Relaxed surfaces of CaY2S2F4 (I4/mmm)

Miller indices refer to the conventional cell with roughly a = 3.8 Å, c = 18.9 Å. A slab's termination, or an adsorbate's site, needn't be the most stable one. Unless it was free, the lattice is the bulk crystal's, which may come from another functional.

A (001) slab (2 Ca, 8 F, 4 S and 4 Y atoms), relaxed in r2SCAN:
18
Lattice="3.7965 0 0 0 3.7965 0 0 0 32.3767" pbc="T T F"
S 0 0 7.561
Y 1.898 1.898 8.518
F 1.898 0 10.069
F 0 1.898 10.069
Ca 0 0 11.42
F 1.898 0 12.778
F 0 1.898 12.778
Y 1.898 1.898 14.338
S 0 0 15.197
S 1.898 1.898 17.18
Y 0 0 18.039
F 1.898 0 19.599
F 0 1.898 19.599
Ca 1.898 1.898 20.957
F 1.898 0 22.308
F 0 1.898 22.308
Y 0 0 23.859
S 1.898 1.898 24.816

A (101) slab (3 Ca, 12 F, 6 S and 6 Y atoms), relaxed in r2SCAN:
27
Lattice="3.7965 0 0 -1.8982 9.7169 0 0 0 25.9403" pbc="T T F"
F 0 3.369 6.902
Y 1.898 3.616 8.016
F 1.898 1.342 8.342
S 1.898 6.206 8.398
Ca 0 0.061 9.144
F 0 8.666 9.342
S 0 3.485 10.005
Y 0 6.588 10.317
F 1.898 7.991 10.875
F 0 0.929 11.277
Y 1.898 2.521 11.872
S 1.898 5.283 12.145
F 0 7.63 12.777
Ca 1.898 8.975 12.97
F 1.898 0.603 13.163
S 0 2.95 13.795
Y 0 5.712 14.068
F 1.898 7.304 14.663
F 0 0.243 15.065
Y 1.898 1.646 15.623
S 1.898 4.749 15.935
F 0 9.285 16.598
Ca 1.898 8.173 16.796
S 0 2.028 17.542
F 0 6.891 17.598
Y 0 4.618 17.924
F 1.898 4.864 19.039

A (110) slab (4 Ca, 16 F, 8 S and 8 Y atoms), relaxed in r2SCAN with the first 14 atoms held:
36
Lattice="5.3691 0 0 -2.6845 9.5297 0 0 0 26.0381" pbc="T T F"
Ca 2.685 0 11.677
Y 0 2.915 11.677
S 2.685 3.774 11.677
S 0 5.756 11.677
Y 2.685 6.615 11.677
F 1.342 1.356 13.019
F 4.027 1.356 13.019
F -1.342 8.174 13.019
F 1.342 8.174 13.019
Ca 0 0 14.361
Y 2.685 2.915 14.361
S 0 3.774 14.361
S 2.685 5.756 14.361
Y 0 6.615 14.361
F 3.302 1.373 7.91
F 0.618 8.157 7.91
Ca 4.878 0 8.819
S 0.045 3.681 8.871
S 2.729 5.849 8.871
Y 2.702 3.038 9.105
Y 0.018 6.491 9.105
F 1.354 1.37 10.25
F -1.33 8.16 10.25
F 4.076 1.369 10.432
F 1.392 8.161 10.432
F 1.392 1.369 15.606
F -1.293 8.161 15.606
F 4.039 1.37 15.788
F 1.354 8.16 15.788
Y 0.018 3.038 16.933
Y 2.702 6.491 16.933
Ca 2.193 0 17.219
S 2.729 3.681 17.167
S 0.045 5.849 17.167
F 0.618 1.373 18.128
F -2.067 8.157 18.128

A (100) slab (6 Ca, 24 F, 12 S and 12 Y atoms), relaxed in r2SCAN:
54
Lattice="3.7965 0 0 0 19.0593 0 0 0 24.7912" pbc="T T F"
F 1.898 6.948 6.763
F 1.898 12.111 6.763
S 0 3.71 7.477
S 0 15.349 7.477
Y 0 6.261 7.727
Y 0 12.799 7.727
Ca 0 0 7.772
F 1.898 1.257 7.783
F 1.898 17.802 7.783
F 0 8.276 8.876
F 0 10.784 8.876
Y 1.898 2.948 9.279
Y 1.898 16.111 9.279
Ca 1.898 9.53 9.412
F 0 1.372 9.597
S 1.898 5.839 9.648
S 1.898 13.22 9.648
F 0 17.687 9.597
F 1.898 8.217 11.291
F 1.898 10.843 11.291
S 0 3.757 11.378
S 0 15.303 11.378
Ca 0 0 11.49
F 1.898 1.333 11.578
Y 0 6.549 11.611
Y 0 12.51 11.611
F 1.898 17.727 11.578
Y 1.898 2.98 13.181
F 0 8.197 13.213
F 0 10.862 13.213
Y 1.898 16.079 13.181
Ca 1.898 9.53 13.301
S 1.898 5.773 13.414
S 1.898 13.286 13.414
F 0 1.313 13.5
F 0 17.746 13.5
S 0 3.69 15.143
S 0 15.369 15.143
F 1.898 8.157 15.194
F 1.898 10.902 15.194
Ca 0 0 15.379
Y 0 6.581 15.512
Y 0 12.478 15.512
F 1.898 1.254 15.915
F 1.898 17.805 15.915
F 0 8.273 17.008
Ca 1.898 9.53 17.019
F 0 10.787 17.008
Y 1.898 3.269 17.064
Y 1.898 15.79 17.064
S 1.898 5.819 17.314
S 1.898 13.24 17.314
F 0 2.581 18.028
F 0 16.478 18.028
